Relaxed structures: amorphous SiO2/HfO2 with an oxide layer of 50% Nb and 50% Pa

Each slab has the added oxide between SiO2 below and HfO2 above. Learned potentials melted, quenched and relaxed it. DFT then relaxed only its middle, for up to 12 steps.

A slab (Hf24Nb4O116Pa4Si24), relaxed in r2SCAN:
172
Lattice="10.5 0 0 0 10.5 0 0 0 30" pbc="T T F"
O 7.008 1.477 5.387
O 7.602 4.289 5.42
O 7.91 9.407 5.472
O 3.692 1.853 5.587
O 8.846 6.849 5.645
O 3.615 4.779 5.688
O 2.352 7.379 5.763
O 5.194 10.15 5.791
O 0.074 8.82 5.995
Si 6.789 10.482 6.031
O 2.514 9.981 6.089
Si 7.038 2.917 6.157
Si 9.007 8.393 6.198
Si 3.836 0.393 6.341
Si 3.943 3.288 6.342
Si 7.943 5.652 6.292
Si 2.973 6.073 6.51
Si 1.629 8.667 6.483
O 6.534 6.389 6.604
O 5.534 3.272 6.697
O 8.116 2.613 7.323
O 1.665 5.462 7.261
O 4.109 6.675 7.516
O 2.869 3.189 7.571
O 8.678 5.124 7.656
O 6.96 10.434 7.652
O 8.649 8.45 7.796
O 3.984 0.674 7.946
O 0.127 3.354 7.875
Si 5.672 6.67 7.936
Si 1.584 4.051 8.039
O 1.655 8.47 8.11
Si 9.042 3.619 8.171
O 6.181 8.06 8.631
Si 7.398 9.168 8.572
O 5.913 5.393 8.904
Si 3.697 0.683 9.54
O 1.793 4.282 9.629
Si 1.796 8.7 9.686
O 8.862 3.441 9.763
O 2.784 9.937 9.936
O 4.34 3.811 9.998
O 7.45 9.596 10.143
O 2.803 1.871 10.153
O 0.301 8.96 10.246
O 5.164 0.584 10.274
Si 5.361 4.966 10.387
O 2.604 7.508 10.433
Si 2.862 3.446 10.511
O 9.202 1.09 10.96
O 5.083 8.621 11.043
Si 6.007 9.909 10.984
Si 9.353 2.696 11.124
O 4.635 6.144 11.21
O 6.417 4.321 11.403
Si 3.91 7.563 11.412
O 0.377 2.926 11.582
Pa 9.6 9.718 11.812
O 2.746 3.767 12.092
O 8.466 3.218 12.367
O 9.094 7.755 12.424
O 6.625 10.299 12.413
Si 7.259 4.196 12.761
O 0.943 9.776 12.777
O 3.435 7.953 12.898
O 7.649 5.674 13.236
Pa 1.27 3.229 13.498
Si 8.233 7.105 13.65
O 10.417 4.835 13.759
O 7.008 8.139 13.917
Si 7.114 9.763 13.889
O 8.694 10.232 13.875
O 6.537 3.483 14.047
O 10.481 1.789 14.18
Pa 2.152 8.946 14.288
O 3.166 0.335 14.58
O 1.555 6.865 14.646
O 3.225 3.067 14.73
O 9.116 6.979 15.005
O 6.15 10.32 15.032
Nb 0.227 5.857 15.336
Si 6.87 3.02 15.548
O 0.386 9.433 15.579
O 7.857 1.693 15.703
Hf 9.862 0.745 15.759
Nb 3.392 1.687 15.878
O 1.062 4.285 16.047
O 3.21 8.42 16.118
O 1.494 1.53 16.284
O 5.494 2.603 16.375
O 7.755 4.128 16.387
O 8.337 9.708 16.446
O 4.545 0.249 16.912
Pa 6.665 0.25 17.079
O 10.449 6.543 17.168
Hf 9.852 8.562 17.306
O 9.719 2.585 17.395
Hf 1.229 3.052 17.71
Nb 3.746 9.115 17.717
O 10.229 0.038 17.818
O 3.255 2.553 17.781
Si 8.383 3.457 17.758
O 5.551 8.507 18.213
O 7.195 2.465 18.313
O 8.524 7.799 18.64
O 2.58 10.26 18.554
Hf 5.054 3.205 18.721
O 6.165 4.987 18.713
O 3.752 4.904 18.771
O 3.166 7.645 18.848
O 8.775 4.611 18.854
O 7.766 0.071 19.011
O 1.013 4.633 18.985
O 0.51 8.22 18.994
Hf 4.932 6.579 19.163
Hf 10.276 6.294 19.263
O 5.211 1.248 19.364
O 1.121 1.982 19.496
Hf 10.076 0.618 19.716
Hf 2.827 1 20.229
Hf 7.601 8.559 20.323
Nb 6.959 1.265 20.434
Hf 2.516 4.845 20.366
Hf 7.399 4.965 20.366
Hf 2.017 8.436 20.422
O 8.837 2.085 20.491
O 6.457 6.79 20.469
O 6.319 3.188 20.623
O 3.536 2.97 20.656
O 1.254 6.48 20.677
O 1.153 10.256 20.69
O 8.976 6.288 20.84
O 3.884 6.299 20.874
O 3.643 9.749 20.867
O 9.168 9.682 20.901
O 6.41 10.039 20.989
O 2.547 1.14 22.479
O 7.796 1.123 22.478
O 2.547 4.634 22.472
O 7.797 4.623 22.473
O 2.546 8.142 22.475
O 7.797 8.126 22.476
O 5.076 1.131 22.671
O 10.326 1.133 22.674
O 5.076 4.631 22.668
O 10.326 4.63 22.674
O 5.076 8.134 22.67
O 10.324 8.135 22.675
Hf 3.961 2.881 22.957
Hf 9.212 2.88 22.959
Hf 3.964 6.382 22.953
Hf 9.214 6.38 22.959
Hf 3.959 9.883 22.96
Hf 9.21 9.883 22.962
Hf 1.297 1.135 24.065
Hf 6.545 1.126 24.062
Hf 1.302 4.633 24.06
Hf 6.549 4.625 24.058
Hf 1.299 8.136 24.062
Hf 6.547 8.126 24.061
O 2.594 2.889 24.434
O 7.841 2.874 24.43
O 2.597 6.386 24.426
O 7.846 6.37 24.431
O 2.592 9.887 24.435
O 7.841 9.871 24.436
O 0.151 2.885 24.49
O 5.4 2.879 24.485
O 0.156 6.385 24.485
O 5.403 6.379 24.482
O 0.149 9.888 24.491
O 5.399 9.879 24.488

A slab (Hf24Nb4O116Pa4Si24), relaxed in r2SCAN:
172
Lattice="10.5 0 0 0 10.5 0 0 0 30" pbc="T T F"
O 9.705 2.914 5.437
O 0.666 5.363 5.355
O 2.442 7.147 5.725
O 4.953 0.424 5.796
O 10.183 0.298 5.864
O 7.594 1.298 5.875
O 0.193 8.203 5.962
O 2.316 9.972 5.962
Si 9.18 1.547 6.214
Si 10.303 4.247 6.171
O 4.221 5.457 6.204
Si 0.956 6.766 6.179
O 5.508 2.968 6.331
O 4.506 8.368 6.424
Si 0.749 9.684 6.428
Si 6.073 1.426 6.478
O 6.653 5.391 6.469
Si 3.874 9.891 6.499
O 9.153 5.271 6.63
Si 3.725 6.947 6.661
Si 5.353 4.503 6.848
O 0.578 3.699 7.492
Si 7.882 5.614 7.474
O 9.308 1.839 7.813
O 0.909 6.389 7.778
O 6.154 0.969 8.044
O 7.91 7.113 8.125
O 0.769 9.697 8.061
O 3.804 10.355 8.063
O 3.369 6.848 8.257
O 5.13 4.514 8.469
Si 10.492 2.656 8.588
O 7.689 4.542 8.695
Si 4.909 0.551 9.013
O 1.204 1.643 8.966
Si 2.011 6.292 8.964
O 2.553 4.652 9.179
Si 0.919 0.113 9.408
O 4.208 2.123 9.351
Si 3.977 3.783 9.393
Si 8.379 7.343 9.716
O 9.837 3.51 9.815
Si 8.463 4.362 10.104
O 9.776 8.047 10.234
O 7.145 8.23 10.209
O 2.207 10.105 10.262
O 5.281 10.152 10.27
O 10.116 0.241 10.395
O 1.577 6.877 10.354
O 8.614 5.928 10.479
O 4.338 4.242 10.924
Si 6.51 9.43 11.06
O 7.591 0.099 11.244
Si 0.432 7.548 11.292
O 7.776 3.683 11.406
Si 9.13 0.322 11.701
Si 2.198 9.94 11.875
O 1.191 8.708 12.102
O 9.191 1.761 12.44
O 10.484 6.477 12.411
O 3.923 6.86 12.432
O 5.94 8.726 12.395
O 1.902 4.66 12.498
O 1.93 0.861 12.587
Nb 3.842 4.917 12.562
O 3.549 9.521 12.695
Si 8.491 3.173 12.793
O 9.491 9.703 12.79
Si 4.532 8.245 13.031
O 9.748 4.133 13.191
O 5.678 5 13.23
Si 0.497 5.147 13.16
O 4.054 2.999 13.414
O 7.41 3.103 14.043
Pa 2.832 1.185 14.52
O 7.859 0.361 14.589
Nb 5.521 3.723 14.592
O 4.638 8.173 14.632
O 1.001 5.367 14.73
O 3.679 5.012 14.781
O 0.289 7.942 14.892
Pa 9.696 9.603 14.91
O 1.059 0.346 15.032
O 7.869 8.205 15.219
O 5.271 1.831 15.271
O 2.124 2.957 15.423
Si 2.284 4.559 15.466
Pa 7.187 1.341 16.147
O 3.528 10.284 16.077
O 5.961 4.251 16.344
Nb 4.126 8.529 16.439
Hf 0.511 6.768 16.52
O 2.534 7.762 16.564
O 9.064 0.461 16.813
O 9.598 5.484 16.841
O 6.22 9.84 16.843
O 2.069 5.194 16.913
O 5.733 7.238 16.957
Nb 7.433 8.187 16.962
O 9.51 8.403 17.161
O 6.962 1.548 18.253
Pa 5.827 5.232 18.412
O 7.738 6.672 18.366
O 0.803 1.064 18.574
O 4.071 3.85 18.618
O 7.696 4.054 18.649
O 4.004 6.352 18.622
O 0.718 6.463 18.609
O 4.161 9.042 18.559
Hf 9.7 10.212 18.638
O 4.133 1.081 18.7
O 0.91 9.095 18.723
O 0.604 3.887 18.802
Hf 9.451 5.159 18.806
O 7.658 9.286 18.783
Hf 2.367 5.096 18.998
Hf 5.81 10.441 19.021
Hf 2.449 10.477 19.091
O 9.212 1.308 19.928
Hf 7.583 2.583 20.13
Hf 0.54 2.432 20.155
Hf 4.163 2.527 20.195
O 5.96 6.612 20.2
Hf 0.68 7.735 20.215
Hf 4.147 7.687 20.195
Hf 7.714 7.767 20.209
O 9.384 6.569 20.344
O 5.936 1.317 20.517
O 2.372 1.356 20.522
O 5.865 3.873 20.531
O 2.392 6.576 20.489
O 2.434 3.845 20.641
O 9.346 3.778 20.645
O 5.844 9.105 20.623
O 9.487 9.107 20.559
O 2.518 9.13 20.654
O 0.651 2.708 22.306
O 4.154 2.706 22.301
O 7.652 2.71 22.3
O 0.659 7.959 22.288
O 4.154 7.957 22.299
O 7.653 7.96 22.291
O 0.659 5.234 22.49
O 4.156 5.233 22.491
O 7.656 5.237 22.489
O 0.657 10.489 22.485
O 4.158 10.485 22.497
O 7.655 10.487 22.492
Hf 2.407 4.118 22.785
Hf 5.906 4.12 22.78
Hf 9.405 4.122 22.785
Hf 2.406 9.371 22.776
Hf 5.907 9.371 22.782
Hf 9.406 9.374 22.77
Hf 0.655 1.453 23.886
Hf 4.157 1.457 23.886
Hf 7.656 1.458 23.884
Hf 0.659 6.711 23.874
Hf 4.158 6.704 23.881
Hf 7.657 6.709 23.877
O 9.407 8.005 24.241
O 2.402 0.308 24.305
O 5.909 0.308 24.313
O 9.408 0.31 24.302
O 2.406 2.75 24.261
O 5.904 2.751 24.255
O 9.399 2.754 24.262
O 2.409 5.56 24.306
O 5.907 5.558 24.305
O 9.408 5.565 24.304
O 2.401 8.002 24.251
O 5.91 8 24.254

A slab (Hf24Nb4O116Pa4Si24), relaxed in r2SCAN:
172
Lattice="10.5 0 0 0 10.5 0 0 0 30" pbc="T T F"
O 9.567 7.525 5.175
O 6.724 8.22 5.154
O 1.742 6.793 5.631
O 4.538 7.1 5.674
Si 8.147 7.855 5.943
Si 5.357 8.448 6.092
Si 0.199 6.823 6.153
O 7.968 3.675 6.323
O 10.166 5.298 6.403
Si 3.17 6.574 6.403
O 4.016 9.436 6.434
O 6.979 1.038 6.616
O 5.403 3.307 6.603
O 3.407 5.007 6.654
O 8.493 9.266 6.725
O 7.877 6.436 6.787
Si 6.842 2.643 6.951
Si 8.683 5.002 7.009
O 6.141 8.973 7.449
Si 7.304 10.127 7.436
Si 4.506 4.257 7.57
O 0.11 7.643 7.555
O 3.148 7.397 7.807
Si 3.329 9.028 7.882
O 1.824 9.548 8.132
O 5.345 5.358 8.483
O 6.963 2.756 8.561
O 3.683 3.305 8.581
O 8.854 4.557 8.582
Si 0.592 8.653 8.719
O 7.638 0.006 8.963
O 9.391 1.949 9.209
O 4.172 9.455 9.198
O 10.077 9.801 9.202
Si 8.337 3.215 9.327
Si 9.025 0.406 9.635
Si 5.207 5.85 10.035
O 0.764 7.725 10.047
Si 3.498 3.422 10.206
O 4.374 7.197 10.215
O 1.876 3.342 10.445
Si 4.768 8.718 10.529
O 4.194 4.789 10.679
O 10.003 5.473 10.816
O 6.656 6.081 10.75
O 8.143 3.615 10.896
O 6.343 8.624 11.046
O 8.723 0.254 11.21
O 0.647 1.031 11.182
Si 10.397 7.017 11.224
O 8.854 7.637 11.317
O 4.104 2.442 11.382
Si 1.127 2.5 11.595
Si 7.262 7.372 11.602
Si 9.246 4.44 11.772
O 3.926 9.324 11.758
Si 10.057 0.218 12.1
O 10.327 3.284 12.209
O 0.854 6.722 12.517
O 0.201 9.324 12.526
O 2.044 2.309 12.904
Si 3.627 2.785 12.937
O 8.82 5.046 13.231
O 7.171 6.981 13.206
Si 3.899 8.835 13.297
O 3.529 4.345 13.366
O 3.598 7.247 13.41
O 9.683 0.907 13.517
O 4.335 1.875 14.048
Pa 2.138 5.883 14.029
O 5.356 9.161 13.95
O 2.719 9.675 14.056
Si 8.399 6.404 14.172
O 9.385 7.674 14.339
O 0.835 4.368 14.582
Pa 0.343 9.23 14.701
Pa 10.059 2.629 14.773
O 1.21 1.092 15.154
Hf 3.327 0.725 15.281
O 1.419 7.507 15.252
O 7.897 2.612 15.482
Si 5.748 9.108 15.539
O 8.299 5.789 15.708
O 7.225 9.46 16.008
O 5.494 7.562 16.072
O 9.67 10.399 16.131
O 4.636 10.091 16.202
O 10.331 2.651 16.726
O 1.508 9.562 16.776
O 2.886 1.664 16.981
O 0.452 5.936 16.954
Nb 7.089 2.603 17.16
Hf 0.777 0.925 17.295
O 5.232 2.745 17.268
O 3.062 7.13 17.364
Nb 9.259 5.837 17.492
O 9.559 7.885 17.514
Hf 8.431 9.684 17.617
Nb 4.823 7.398 17.829
Hf 1.248 7.787 17.764
O 7.469 1.039 18.066
O 7.845 4.054 18.083
O 2.708 4.07 18.515
O 5.704 8.934 18.506
O 9.844 0.417 18.626
Nb 3.703 2.448 18.6
O 5.573 5.928 18.583
O 10.165 4.463 18.735
O 1.672 1.669 18.99
O 8.539 6.264 19.323
O 4.754 0.94 19.439
O 1.371 6.444 19.455
O 1.597 9.115 19.481
O 8.323 9.242 19.696
O 5.002 3.635 19.831
Hf 8.552 4.098 20.146
Pa 1.328 4.188 20.057
O 3.997 7.547 20.056
Hf 8.726 0.819 20.383
O 9.882 2.542 20.409
Hf 5.231 9.214 20.415
O 7.356 2.439 20.495
Hf 1.728 0.555 20.627
Hf 5.1 5.756 20.56
O 3.039 2.32 20.743
Hf 8.467 7.569 20.814
Hf 5.431 2.034 20.942
Hf 1.75 7.666 20.913
O 6.413 7.691 20.983
O 6.634 0.069 21.203
O 6.926 5.024 21.201
O 10.215 4.957 21.232
O 3.201 5.2 21.196
O 3.343 9.955 21.247
O 10.388 0.041 21.267
O 10.366 7.851 21.297
O 1.562 1.138 22.832
O 5.073 1.139 22.829
O 8.567 1.145 22.829
O 1.57 6.387 22.824
O 5.065 6.389 22.827
O 8.566 6.392 22.824
O 1.567 3.858 23.02
O 5.066 3.86 23.017
O 8.566 3.865 23.024
O 1.565 9.11 23.022
O 5.066 9.111 23.026
O 8.565 9.115 23.02
Hf 3.317 4.976 23.308
Hf 6.815 4.978 23.307
Hf 10.318 4.976 23.307
Hf 3.315 10.224 23.312
Hf 6.816 10.23 23.314
Hf 10.315 10.23 23.313
Hf 1.566 2.391 24.415
Hf 5.067 2.392 24.411
Hf 8.566 2.392 24.416
Hf 1.565 7.637 24.41
Hf 5.065 7.639 24.413
Hf 8.565 7.642 24.409
O 3.318 1.095 24.782
O 6.82 1.097 24.79
O 10.313 1.096 24.79
O 3.317 3.537 24.837
O 6.814 3.54 24.836
O 10.317 3.539 24.839
O 3.316 6.343 24.782
O 6.815 6.346 24.781
O 10.318 6.346 24.779
O 3.313 8.786 24.841
O 6.816 8.788 24.839
O 10.314 8.787 24.837

A slab (Hf24Nb4O116Pa4Si24), relaxed in r2SCAN:
172
Lattice="10.5 0 0 0 10.5 0 0 0 30" pbc="T T F"
O 8.241 4.316 5.297
O 5.349 4.508 5.429
O 0.232 5.026 5.416
O 10.277 2.437 5.818
O 2.716 5.594 5.83
O 0.695 7.567 5.886
Si 9.689 3.949 6.002
Si 6.854 4.629 6.111
O 0.072 10.287 6.065
Si 1.188 6.043 6.233
O 2.595 9.152 6.245
O 8.18 1.117 6.258
Si 3.985 4.705 6.355
O 5.634 1.477 6.478
Si 9.772 1.103 6.616
O 3.477 3.138 6.593
O 6.851 6.189 6.621
Si 0.996 9.025 6.553
O 5.046 8.304 7.058
Si 7.044 1.832 7.173
Si 4.295 1.884 7.29
O 6.988 3.467 7.263
Si 3.743 9.258 7.394
O 3.729 0.395 7.608
O 9.613 4.097 7.629
O 4.532 5.652 7.605
Si 5.669 6.847 7.56
O 0.929 5.877 7.844
O 0.747 9.041 8.164
O 9.845 1.242 8.268
O 7.288 1.22 8.669
O 4.702 2.615 8.675
Si 10.188 5.199 8.668
O 3.22 8.6 8.787
O 8.946 6.193 8.952
O 6.398 7.083 8.986
Si 8.692 1.415 9.424
Si 1.766 8.873 9.464
Si 7.6 6.42 9.82
O 0.385 4.571 9.979
Si 4.224 2.783 10.203
O 3.015 3.864 10.225
O 7.1 4.978 10.247
O 1.859 10.311 10.158
O 8.992 0.163 10.38
O 8.363 2.701 10.397
O 1.552 7.84 10.727
O 3.625 1.496 10.914
O 5.619 3.021 10.962
Si 7.123 3.586 11.021
Si 1.623 4.225 10.99
O 7.89 7.362 11.113
Si 2.854 0.178 11.382
O 4.019 9.646 11.816
Si 8.704 0.038 11.941
O 1.09 3.015 11.929
O 2.036 5.515 11.885
O 10.25 6.663 12.09
Si 1.344 6.951 12.111
Si 8.97 7.581 12.296
O 7.122 0.051 12.353
O 9.368 9.139 12.415
O 1.83 0.427 12.603
O 7.29 3.922 12.587
O 9.355 1.217 12.845
Hf 5.451 9.8 13.169
Nb 0.931 1.868 13.469
O 1.761 7.48 13.619
O 5.351 7.8 13.558
O 8.366 7.186 13.737
Si 6.529 3.766 14.014
O 4.967 3.351 14.08
O 4.694 0.76 14.156
O 2.554 2.356 14.296
O 10.467 3.202 14.595
Nb 6.715 7.185 14.608
O 7.343 2.524 14.662
O 6.677 5.259 14.691
O 0.25 0.457 14.756
Si 4.105 2.142 14.78
O 7.053 9.407 14.796
Pa 8.32 0.75 14.903
Si 1.746 7.217 15.271
O 1.133 5.774 15.665
O 3.129 7.551 16.055
O 0.747 8.358 16.057
O 4.077 2.035 16.383
O 9.498 1.613 16.537
Pa 0.147 3.888 16.517
O 6.67 7.332 16.457
O 9.159 6.031 16.572
O 9.059 9.382 16.617
O 5.038 9.547 16.564
Hf 0.477 0.177 16.721
O 7.21 0.84 16.738
O 5.685 4.059 16.839
O 1.357 2.079 16.946
O 8.426 3.689 16.914
Nb 9.803 7.571 17.257
Hf 6.952 9.336 17.31
Pa 7.01 5.123 17.506
O 2.295 10.399 17.49
O 2.325 4.303 17.731
Pa 3.66 8.809 17.796
Hf 3.143 1.844 18.091
Hf 8.38 1.748 18.262
O 4.995 5.968 18.44
O 8.271 7.792 18.433
O 10.12 0.368 18.674
O 10.119 3.415 18.676
O 0.351 7.081 18.728
O 5.614 8.542 18.739
O 4.301 0.334 18.97
Nb 3.36 5.046 19.019
O 7.305 0.123 19.06
O 7.214 3.136 19.177
O 4.268 3.318 19.253
O 3.118 7.069 19.433
O 1.757 1.921 19.862
O 7.033 5.738 20.025
O 1.804 9.153 20.076
Hf 0.662 0.275 20.345
O 1.875 5.097 20.324
Hf 5.377 7.107 20.279
Hf 5.744 10.29 20.328
Hf 0.426 3.578 20.417
Hf 8.489 7.181 20.409
Hf 5.869 3.562 20.531
Hf 1.318 7.276 20.536
O 6.957 8.384 20.783
O 4.608 5.239 20.933
O 9.834 5.462 20.906
O 9.966 8.547 20.928
O 5.434 1.719 21.015
O 9.893 1.855 20.963
O 4.471 8.815 20.991
O 2.977 0.033 22.549
O 2.979 3.539 22.55
O 2.978 7.034 22.55
O 8.227 7.037 22.55
O 8.227 0.035 22.551
O 8.228 3.533 22.55
O 0.254 0.033 22.746
O 5.507 0.035 22.747
O 0.258 3.534 22.746
O 5.507 3.534 22.748
O 0.256 7.03 22.747
O 5.506 7.036 22.745
Hf 4.395 1.784 23.031
Hf 9.643 1.784 23.032
Hf 4.393 5.285 23.033
Hf 9.643 5.282 23.033
Hf 4.393 8.785 23.032
Hf 9.642 8.781 23.032
Hf 1.729 0.032 24.133
Hf 6.981 0.034 24.137
Hf 1.731 3.533 24.136
Hf 6.98 3.534 24.137
Hf 1.73 7.031 24.136
Hf 6.979 7.034 24.135
O 3.027 1.785 24.501
O 8.277 1.787 24.508
O 3.026 5.287 24.508
O 8.274 5.285 24.505
O 3.027 8.784 24.507
O 8.278 8.784 24.508
O 0.586 1.784 24.559
O 5.835 1.784 24.562
O 0.584 5.282 24.563
O 5.833 5.286 24.56
O 0.586 8.782 24.556
O 5.836 8.787 24.559

A slab (Hf24Nb4O116Pa4Si24), relaxed in r2SCAN:
172
Lattice="10.5 0 0 0 10.5 0 0 0 30" pbc="T T F"
O 6.974 1.133 5.366
O 4.211 0.313 5.546
O 1.548 0.157 5.59
O 9.504 0.503 5.556
O 8.792 3.213 5.556
Si 8.408 1.641 5.954
O 10.424 8.464 6.083
Si 5.689 0.572 6.216
O 9.564 5.928 6.204
Si 0.152 10.073 6.249
Si 2.854 0.858 6.262
O 3.076 2.492 6.337
Si 8.686 4.574 6.501
O 7.142 5.053 6.482
O 6.045 9.573 6.711
Si 9.586 7.378 6.981
O 4.683 4.481 7.099
O 8.088 7.968 7.08
O 5.433 1.809 7.253
Si 4.251 2.934 7.399
Si 5.97 5.375 7.546
O 8.391 1.663 7.589
O 5.741 6.997 7.625
Si 6.633 8.383 7.623
O 2.651 0.529 7.872
O 0.504 2.255 7.927
O 0.215 10.229 7.885
O 9.149 4.119 7.995
Si 9.465 2.589 8.391
Si 1.196 0.878 8.506
O 10.138 7.206 8.514
O 3.826 2.789 8.938
O 6.43 4.784 8.982
O 6.766 9.087 9.066
O 9.474 2.192 9.966
O 8.912 5.411 9.983
Si 9.701 6.823 10.024
O 1.425 0.805 10.088
Si 7.414 4.831 10.252
O 5.183 0.194 10.387
Si 3.718 3.62 10.362
O 3.838 5.257 10.413
Si 5.851 9.195 10.405
O 4.963 7.826 10.495
O 0.571 6.827 10.835
O 2.298 3.126 11.034
O 7.542 3.401 10.956
O 8.674 7.709 10.969
O 4.906 2.859 11.187
O 6.791 5.903 11.289
Si 4.104 6.658 11.296
Si 1.957 1.574 11.4
Si 8.854 2.547 11.436
Si 4.909 1.283 11.573
O 2.798 7.552 11.648
O 6.673 9.312 11.796
O 3.352 0.95 12.01
Si 7.914 6.766 12.077
Si 1.257 7.572 12.087
O 9.893 3.508 12.272
O 8.44 1.354 12.438
O 0.679 9.067 12.399
O 0.919 1.222 12.577
O 4.661 6.165 12.726
O 8.974 5.823 12.785
O 5.675 1.06 12.983
O 0.989 6.689 13.404
O 7.203 7.442 13.353
Si 6.636 8.954 13.352
Si 0.861 10.325 13.424
Si 9.229 4.403 13.472
O 7.905 3.569 13.893
O 5.235 8.729 14.182
O 2.281 10.084 14.191
O 7.516 9.816 14.374
O 10.172 0.081 14.517
Pa 7.808 1.497 14.559
Hf 4.92 6.481 14.63
Pa 4.168 0.435 14.658
O 10.133 4.742 14.775
O 2.253 4.334 15.024
Nb 1.219 5.791 15.047
O 3.038 7.066 14.955
O 5.953 1.172 15.545
O 4.742 4.657 15.491
O 3.246 1.929 15.647
O 6.793 6.234 15.738
O 1.042 8.867 16.281
O 7.68 3.288 16.363
O 4.243 9.749 16.5
Nb 10.299 10.225 16.499
O 8.644 0.906 16.582
Nb 6.413 4.478 16.616
Hf 2.898 8.184 16.638
Hf 3.241 3.628 16.7
Pa 6.71 8.501 16.705
O 8.615 8.747 16.693
O 1.468 6.391 16.801
O 4.79 7.204 16.81
O 1.011 1.017 16.992
O 5.012 3.054 17.334
O 6.618 10.202 18.213
O 3.193 5.056 18.388
O 6.359 5.054 18.398
O 2.713 2.504 18.461
O 10.381 4.804 18.474
O 10.108 10.243 18.54
Pa 4.814 1.121 18.606
O 3.008 7.705 18.638
O 6.462 7.656 18.648
O 10.213 7.582 18.707
O 2.883 10.471 18.684
Hf 8.354 1.108 18.823
O 10.072 2.211 18.847
O 6.666 2.218 18.874
Hf 1.108 6.243 18.883
Nb 1.199 1.087 19.036
Hf 4.774 6.385 18.976
Hf 3.043 3.789 20.18
Hf 6.705 3.826 20.229
Hf 9.998 3.836 20.152
Hf 9.973 8.803 20.167
Hf 6.669 8.931 20.22
Hf 2.974 9.033 20.233
O 4.87 10.113 20.173
O 8.265 10.186 20.226
O 8.3 4.869 20.348
O 4.825 4.901 20.395
O 1.197 10.189 20.415
O 4.607 2.288 20.474
O 1.387 4.904 20.488
O 1.413 2.301 20.595
O 8.329 2.354 20.639
O 4.739 7.614 20.615
O 1.364 7.642 20.655
O 8.266 7.733 20.721
O 3.045 3.51 22.304
O 6.556 3.508 22.307
O 10.053 3.51 22.307
O 3.049 8.757 22.299
O 6.557 8.757 22.301
O 10.052 8.758 22.3
O 3.047 0.981 22.499
O 6.553 0.98 22.496
O 10.049 0.981 22.502
O 3.051 6.229 22.5
O 6.549 6.228 22.495
O 10.048 6.229 22.5
Hf 1.299 2.096 22.791
Hf 4.8 2.094 22.783
Hf 8.301 2.098 22.788
Hf 1.299 7.344 22.781
Hf 4.801 7.344 22.784
Hf 8.3 7.346 22.782
Hf 3.048 4.758 23.891
Hf 6.55 4.76 23.89
Hf 10.049 4.759 23.893
Hf 3.048 10.005 23.886
Hf 6.552 10.009 23.886
Hf 10.049 10.006 23.887
O 1.298 0.652 24.317
O 4.8 0.653 24.309
O 8.299 0.655 24.316
O 1.301 3.462 24.267
O 4.796 3.463 24.255
O 8.305 3.463 24.265
O 1.298 5.905 24.314
O 4.801 5.906 24.317
O 8.296 5.907 24.314
O 1.302 8.709 24.256
O 4.801 8.712 24.255
O 8.303 8.712 24.257
